Relaxed structures from a DFT study of H2 adsorbed on Si-terminated MnP-type RhSi(011) (axes b < a < c)

They can include metastable forms and reference structures, such as a clean host or a free molecule. Learned potentials proposed many of the starting structures, and made any amorphous part.

A slab (H2Rh48Si48), relaxed in rev-vdW-DF2 with the first 48 atoms held:
98
Lattice="13.2151 0 0 -5.5688 11.9845 0 0 0 22.5" pbc="T T F"
Si 12.645 1.027 6
Si 5.431 1.414 6
Si 7.949 4.023 6
Si 0.735 4.41 6
Si 3.253 7.019 6
Si 9.255 7.406 6
Si -1.443 10.016 6
Si 4.559 10.403 6
Rh 10.353 0.718 6.726
Rh 1.421 2.201 6.726
Rh 5.657 3.714 6.726
Rh 9.94 5.197 6.726
Rh 0.961 6.71 6.726
Rh 5.244 8.194 6.726
Rh -3.735 9.707 6.726
Rh 0.548 11.19 6.726
Rh 3.475 0.243 6.992
Rh 7.711 1.756 6.992
Rh -1.221 3.239 6.992
Rh 3.015 4.752 6.992
Rh 7.298 6.235 6.992
Rh -1.681 7.748 6.992
Rh 2.602 9.231 6.992
Rh 6.838 10.744 6.992
Si 3.701 2.543 7.718
Si 9.702 2.93 7.718
Si -0.995 5.539 7.718
Si 5.006 5.926 7.718
Si 7.524 8.535 7.718
Si 0.31 8.922 7.718
Si 2.828 11.531 7.718
Si -4.386 11.918 7.718
Si 0.161 2.173 8.795
Si 6.162 2.559 8.795
Si 8.68 5.169 8.795
Si 1.466 5.556 8.795
Si 3.984 8.165 8.795
Si -3.23 8.552 8.795
Si -0.712 11.161 8.795
Si 5.289 11.548 8.795
Rh 6.848 0.35 9.521
Rh 11.084 1.863 9.521
Rh 2.152 3.346 9.521
Rh 6.388 4.859 9.521
Rh -2.544 6.343 9.521
Rh 1.692 7.856 9.521
Rh 5.975 9.339 9.521
Rh -3.004 10.852 9.521
Rh 4.223 1.396 9.73
Rh 8.442 2.92 9.731
Rh -0.473 4.392 9.731
Rh 3.746 5.916 9.731
Rh 8.046 7.388 9.731
Rh -0.95 8.912 9.731
Rh 3.35 10.384 9.731
Rh 7.569 11.908 9.731
Si 9.126 0.709 10.484
Si 1.93 1.085 10.484
Si 4.43 3.705 10.484
Si 10.449 4.081 10.484
Si -0.266 6.701 10.484
Si 5.753 7.077 10.484
Si 8.253 9.697 10.484
Si 1.057 10.073 10.484
Si 5.623 0.476 11.664
Si 11.714 0.806 11.664
Si 0.927 3.472 11.664
Si 7.018 3.802 11.664
Si 9.446 6.468 11.664
Si 2.322 6.798 11.664
Si 4.75 9.464 11.664
Si -2.374 9.794 11.664
Rh 3.322 0.18 12.265
Rh 7.719 1.591 12.267
Rh -1.373 3.176 12.267
Rh 3.023 4.587 12.267
Rh 7.146 6.172 12.266
Rh -1.673 7.583 12.266
Rh 2.449 9.168 12.267
Rh 6.846 10.579 12.266
Rh 0.724 1.179 12.506
Rh 5.024 2.652 12.506
Rh 9.243 4.176 12.507
Rh 0.328 5.648 12.506
Rh 4.547 7.171 12.506
Rh 8.847 8.644 12.506
Rh -0.148 10.168 12.506
Rh 4.151 11.64 12.506
Si 9.946 1.962 13.045
Si 2.721 2.356 13.045
Si 5.25 4.958 13.045
Si -1.975 5.352 13.045
Si 0.554 7.954 13.044
Si 6.544 8.348 13.045
Si -4.143 10.95 13.044
Si 1.848 11.344 13.045
H -1.442 10.151 15.539
H -1.46 10.131 16.291

A slab (H2Rh48Si48), relaxed in rev-vdW-DF2 with the first 48 atoms held:
98
Lattice="13.2151 0 0 -5.5688 11.9845 0 0 0 22.5" pbc="T T F"
Si 12.645 1.027 6
Si 5.431 1.414 6
Si 7.949 4.023 6
Si 0.735 4.41 6
Si 3.253 7.019 6
Si 9.255 7.406 6
Si -1.443 10.016 6
Si 4.559 10.403 6
Rh 10.353 0.718 6.726
Rh 1.421 2.201 6.726
Rh 5.657 3.714 6.726
Rh 9.94 5.197 6.726
Rh 0.961 6.71 6.726
Rh 5.244 8.194 6.726
Rh -3.735 9.707 6.726
Rh 0.548 11.19 6.726
Rh 3.475 0.243 6.992
Rh 7.711 1.756 6.992
Rh -1.221 3.239 6.992
Rh 3.015 4.752 6.992
Rh 7.298 6.235 6.992
Rh -1.681 7.748 6.992
Rh 2.602 9.231 6.992
Rh 6.838 10.744 6.992
Si 3.701 2.543 7.718
Si 9.702 2.93 7.718
Si -0.995 5.539 7.718
Si 5.006 5.926 7.718
Si 7.524 8.535 7.718
Si 0.31 8.922 7.718
Si 2.828 11.531 7.718
Si -4.386 11.918 7.718
Si 0.161 2.173 8.795
Si 6.162 2.559 8.795
Si 8.68 5.169 8.795
Si 1.466 5.556 8.795
Si 3.984 8.165 8.795
Si -3.23 8.552 8.795
Si -0.712 11.161 8.795
Si 5.289 11.548 8.795
Rh 6.848 0.35 9.521
Rh 11.084 1.863 9.521
Rh 2.152 3.346 9.521
Rh 6.388 4.859 9.521
Rh -2.544 6.343 9.521
Rh 1.692 7.856 9.521
Rh 5.975 9.339 9.521
Rh -3.004 10.852 9.521
Rh 4.223 1.395 9.731
Rh 8.442 2.92 9.731
Rh -0.473 4.391 9.73
Rh 3.746 5.916 9.731
Rh 8.046 7.388 9.731
Rh -0.95 8.912 9.731
Rh 3.35 10.384 9.731
Rh 7.569 11.908 9.731
Si 9.126 0.709 10.484
Si 1.93 1.085 10.484
Si 4.43 3.705 10.484
Si 10.449 4.081 10.484
Si -0.266 6.701 10.484
Si 5.753 7.077 10.484
Si 8.253 9.697 10.484
Si 1.057 10.073 10.484
Si 5.623 0.476 11.664
Si 11.714 0.806 11.664
Si 0.927 3.472 11.663
Si 7.018 3.802 11.664
Si 9.446 6.468 11.664
Si 2.321 6.798 11.664
Si 4.75 9.464 11.664
Si -2.374 9.794 11.664
Rh 3.322 0.18 12.267
Rh 7.718 1.591 12.267
Rh -1.374 3.176 12.267
Rh 3.022 4.587 12.266
Rh 7.145 6.172 12.266
Rh -1.674 7.583 12.267
Rh 2.45 9.168 12.266
Rh 6.846 10.579 12.266
Rh 0.724 1.179 12.506
Rh 5.024 2.652 12.506
Rh 9.243 4.175 12.506
Rh 0.328 5.648 12.506
Rh 4.547 7.172 12.506
Rh 8.847 8.644 12.506
Rh -0.149 10.168 12.506
Rh 4.151 11.64 12.506
Si 9.945 1.962 13.045
Si 2.72 2.356 13.045
Si 5.25 4.958 13.044
Si -1.976 5.352 13.045
Si 0.553 7.955 13.043
Si 6.543 8.348 13.045
Si -4.143 10.95 13.045
Si 1.848 11.344 13.045
H 2.119 5.676 15.56
H 2.054 5.83 16.294

A slab (H2Rh48Si48), relaxed in rev-vdW-DF2 with the first 48 atoms held:
98
Lattice="13.2151 0 0 -5.5688 11.9845 0 0 0 22.5" pbc="T T F"
Si 12.645 1.027 6
Si 5.431 1.414 6
Si 7.949 4.023 6
Si 0.735 4.41 6
Si 3.253 7.019 6
Si 9.255 7.406 6
Si -1.443 10.016 6
Si 4.559 10.403 6
Rh 10.353 0.718 6.726
Rh 1.421 2.201 6.726
Rh 5.657 3.714 6.726
Rh 9.94 5.197 6.726
Rh 0.961 6.71 6.726
Rh 5.244 8.194 6.726
Rh -3.735 9.707 6.726
Rh 0.548 11.19 6.726
Rh 3.475 0.243 6.992
Rh 7.711 1.756 6.992
Rh -1.221 3.239 6.992
Rh 3.015 4.752 6.992
Rh 7.298 6.235 6.992
Rh -1.681 7.748 6.992
Rh 2.602 9.231 6.992
Rh 6.838 10.744 6.992
Si 3.701 2.543 7.718
Si 9.702 2.93 7.718
Si -0.995 5.539 7.718
Si 5.006 5.926 7.718
Si 7.524 8.535 7.718
Si 0.31 8.922 7.718
Si 2.828 11.531 7.718
Si -4.386 11.918 7.718
Si 0.161 2.173 8.795
Si 6.162 2.559 8.795
Si 8.68 5.169 8.795
Si 1.466 5.556 8.795
Si 3.984 8.165 8.795
Si -3.23 8.552 8.795
Si -0.712 11.161 8.795
Si 5.289 11.548 8.795
Rh 6.848 0.35 9.521
Rh 11.084 1.863 9.521
Rh 2.152 3.346 9.521
Rh 6.388 4.859 9.521
Rh -2.544 6.343 9.521
Rh 1.692 7.856 9.521
Rh 5.975 9.339 9.521
Rh -3.004 10.852 9.521
Rh 4.223 1.396 9.731
Rh 8.442 2.92 9.731
Rh -0.473 4.392 9.731
Rh 3.746 5.916 9.731
Rh 8.046 7.388 9.731
Rh -0.95 8.912 9.731
Rh 3.35 10.384 9.731
Rh 7.569 11.908 9.731
Si 9.126 0.709 10.484
Si 1.93 1.085 10.484
Si 4.43 3.705 10.484
Si 10.449 4.081 10.484
Si -0.266 6.701 10.484
Si 5.753 7.077 10.484
Si 8.253 9.697 10.484
Si 1.057 10.073 10.484
Si 5.623 0.476 11.664
Si 11.714 0.806 11.664
Si 0.927 3.472 11.664
Si 7.018 3.802 11.664
Si 9.446 6.468 11.664
Si 2.322 6.798 11.664
Si 4.75 9.464 11.664
Si -2.374 9.794 11.664
Rh 3.322 0.18 12.267
Rh 7.718 1.591 12.266
Rh -1.374 3.176 12.265
Rh 3.023 4.587 12.267
Rh 7.146 6.172 12.267
Rh -1.673 7.583 12.267
Rh 2.45 9.168 12.266
Rh 6.846 10.579 12.266
Rh 0.724 1.179 12.506
Rh 5.024 2.652 12.506
Rh 9.243 4.176 12.506
Rh 0.328 5.648 12.506
Rh 4.547 7.172 12.507
Rh 8.847 8.644 12.506
Rh -0.149 10.168 12.506
Rh 4.151 11.64 12.506
Si 9.945 1.962 13.044
Si 2.721 2.356 13.045
Si 5.25 4.958 13.045
Si -1.975 5.352 13.045
Si 0.554 7.954 13.045
Si 6.543 8.348 13.046
Si -4.142 10.95 13.044
Si 1.848 11.344 13.045
H 12.31 0.696 15.572
H 12.241 0.822 16.311

A slab (H2Rh48Si48), relaxed in rev-vdW-DF2 with the first 48 atoms held:
98
Lattice="13.2151 0 0 -5.5688 11.9845 0 0 0 22.5" pbc="T T F"
Si 12.645 1.027 6
Si 5.431 1.414 6
Si 7.949 4.023 6
Si 0.735 4.41 6
Si 3.253 7.019 6
Si 9.255 7.406 6
Si -1.443 10.016 6
Si 4.559 10.403 6
Rh 10.353 0.718 6.726
Rh 1.421 2.201 6.726
Rh 5.657 3.714 6.726
Rh 9.94 5.197 6.726
Rh 0.961 6.71 6.726
Rh 5.244 8.194 6.726
Rh -3.735 9.707 6.726
Rh 0.548 11.19 6.726
Rh 3.475 0.243 6.992
Rh 7.711 1.756 6.992
Rh -1.221 3.239 6.992
Rh 3.015 4.752 6.992
Rh 7.298 6.235 6.992
Rh -1.681 7.748 6.992
Rh 2.602 9.231 6.992
Rh 6.838 10.744 6.992
Si 3.701 2.543 7.718
Si 9.702 2.93 7.718
Si -0.995 5.539 7.718
Si 5.006 5.926 7.718
Si 7.524 8.535 7.718
Si 0.31 8.922 7.718
Si 2.828 11.531 7.718
Si -4.386 11.918 7.718
Si 0.161 2.173 8.795
Si 6.162 2.559 8.795
Si 8.68 5.169 8.795
Si 1.466 5.556 8.795
Si 3.984 8.165 8.795
Si -3.23 8.552 8.795
Si -0.712 11.161 8.795
Si 5.289 11.548 8.795
Rh 6.848 0.35 9.521
Rh 11.084 1.863 9.521
Rh 2.152 3.346 9.521
Rh 6.388 4.859 9.521
Rh -2.544 6.343 9.521
Rh 1.692 7.856 9.521
Rh 5.975 9.339 9.521
Rh -3.004 10.852 9.521
Rh 4.223 1.396 9.731
Rh 8.442 2.92 9.731
Rh -0.473 4.391 9.73
Rh 3.746 5.916 9.731
Rh 8.046 7.388 9.731
Rh -0.95 8.912 9.731
Rh 3.35 10.384 9.731
Rh 7.569 11.908 9.731
Si 9.126 0.709 10.484
Si 1.93 1.085 10.484
Si 4.43 3.705 10.484
Si 10.449 4.081 10.484
Si -0.266 6.701 10.484
Si 5.753 7.077 10.484
Si 8.253 9.697 10.484
Si 1.057 10.073 10.484
Si 5.623 0.476 11.664
Si 11.714 0.806 11.664
Si 0.927 3.472 11.664
Si 7.018 3.802 11.664
Si 9.446 6.468 11.664
Si 2.322 6.798 11.664
Si 4.75 9.464 11.664
Si -2.374 9.794 11.664
Rh 3.322 0.18 12.267
Rh 7.718 1.591 12.267
Rh -1.374 3.176 12.266
Rh 3.022 4.587 12.266
Rh 7.146 6.172 12.267
Rh -1.673 7.583 12.267
Rh 2.45 9.168 12.266
Rh 6.846 10.579 12.267
Rh 0.724 1.179 12.507
Rh 5.024 2.652 12.506
Rh 9.243 4.176 12.506
Rh 0.327 5.648 12.506
Rh 4.547 7.172 12.506
Rh 8.847 8.644 12.506
Rh -0.149 10.168 12.506
Rh 4.151 11.64 12.506
Si 9.945 1.962 13.045
Si 2.72 2.356 13.045
Si 5.25 4.958 13.044
Si -1.976 5.352 13.045
Si 0.553 7.955 13.043
Si 6.544 8.348 13.045
Si -4.143 10.95 13.045
Si 1.848 11.344 13.045
H 2.255 5.86 15.577
H 2.212 6.058 16.302

A slab (H2Rh48Si48), relaxed in rev-vdW-DF2 with the first 48 atoms held:
98
Lattice="13.2151 0 0 -5.5688 11.9845 0 0 0 22.5" pbc="T T F"
Si 12.645 1.027 6
Si 5.431 1.414 6
Si 7.949 4.023 6
Si 0.735 4.41 6
Si 3.253 7.019 6
Si 9.255 7.406 6
Si -1.443 10.016 6
Si 4.559 10.403 6
Rh 10.353 0.718 6.726
Rh 1.421 2.201 6.726
Rh 5.657 3.714 6.726
Rh 9.94 5.197 6.726
Rh 0.961 6.71 6.726
Rh 5.244 8.194 6.726
Rh -3.735 9.707 6.726
Rh 0.548 11.19 6.726
Rh 3.475 0.243 6.992
Rh 7.711 1.756 6.992
Rh -1.221 3.239 6.992
Rh 3.015 4.752 6.992
Rh 7.298 6.235 6.992
Rh -1.681 7.748 6.992
Rh 2.602 9.231 6.992
Rh 6.838 10.744 6.992
Si 3.701 2.543 7.718
Si 9.702 2.93 7.718
Si -0.995 5.539 7.718
Si 5.006 5.926 7.718
Si 7.524 8.535 7.718
Si 0.31 8.922 7.718
Si 2.828 11.531 7.718
Si -4.386 11.918 7.718
Si 0.161 2.173 8.795
Si 6.162 2.559 8.795
Si 8.68 5.169 8.795
Si 1.466 5.556 8.795
Si 3.984 8.165 8.795
Si -3.23 8.552 8.795
Si -0.712 11.161 8.795
Si 5.289 11.548 8.795
Rh 6.848 0.35 9.521
Rh 11.084 1.863 9.521
Rh 2.152 3.346 9.521
Rh 6.388 4.859 9.521
Rh -2.544 6.343 9.521
Rh 1.692 7.856 9.521
Rh 5.975 9.339 9.521
Rh -3.004 10.852 9.521
Rh 4.223 1.396 9.731
Rh 8.442 2.92 9.731
Rh -0.473 4.392 9.731
Rh 3.746 5.916 9.731
Rh 8.046 7.388 9.731
Rh -0.95 8.912 9.731
Rh 3.35 10.384 9.73
Rh 7.569 11.908 9.731
Si 9.126 0.709 10.484
Si 1.93 1.085 10.485
Si 4.43 3.705 10.484
Si 10.449 4.081 10.484
Si -0.266 6.701 10.484
Si 5.753 7.077 10.483
Si 8.253 9.697 10.484
Si 1.057 10.073 10.484
Si 5.623 0.476 11.664
Si 11.714 0.805 11.664
Si 0.927 3.472 11.664
Si 7.018 3.801 11.664
Si 9.446 6.468 11.664
Si 2.321 6.798 11.664
Si 4.75 9.464 11.664
Si -2.374 9.794 11.664
Rh 3.322 0.18 12.267
Rh 7.719 1.591 12.267
Rh -1.373 3.176 12.266
Rh 3.023 4.587 12.267
Rh 7.145 6.172 12.266
Rh -1.673 7.583 12.267
Rh 2.45 9.168 12.265
Rh 6.846 10.579 12.267
Rh 0.724 1.179 12.507
Rh 5.024 2.652 12.506
Rh 9.243 4.175 12.506
Rh 0.328 5.648 12.506
Rh 4.547 7.171 12.505
Rh 8.847 8.644 12.506
Rh -0.148 10.168 12.507
Rh 4.151 11.64 12.506
Si 9.946 1.962 13.045
Si 2.72 2.356 13.045
Si 5.25 4.957 13.044
Si -1.975 5.352 13.045
Si 0.553 7.954 13.044
Si 6.544 8.348 13.045
Si -4.142 10.95 13.045
Si 1.848 11.344 13.045
H 3.314 7.122 15.555
H 3.197 7.085 16.297
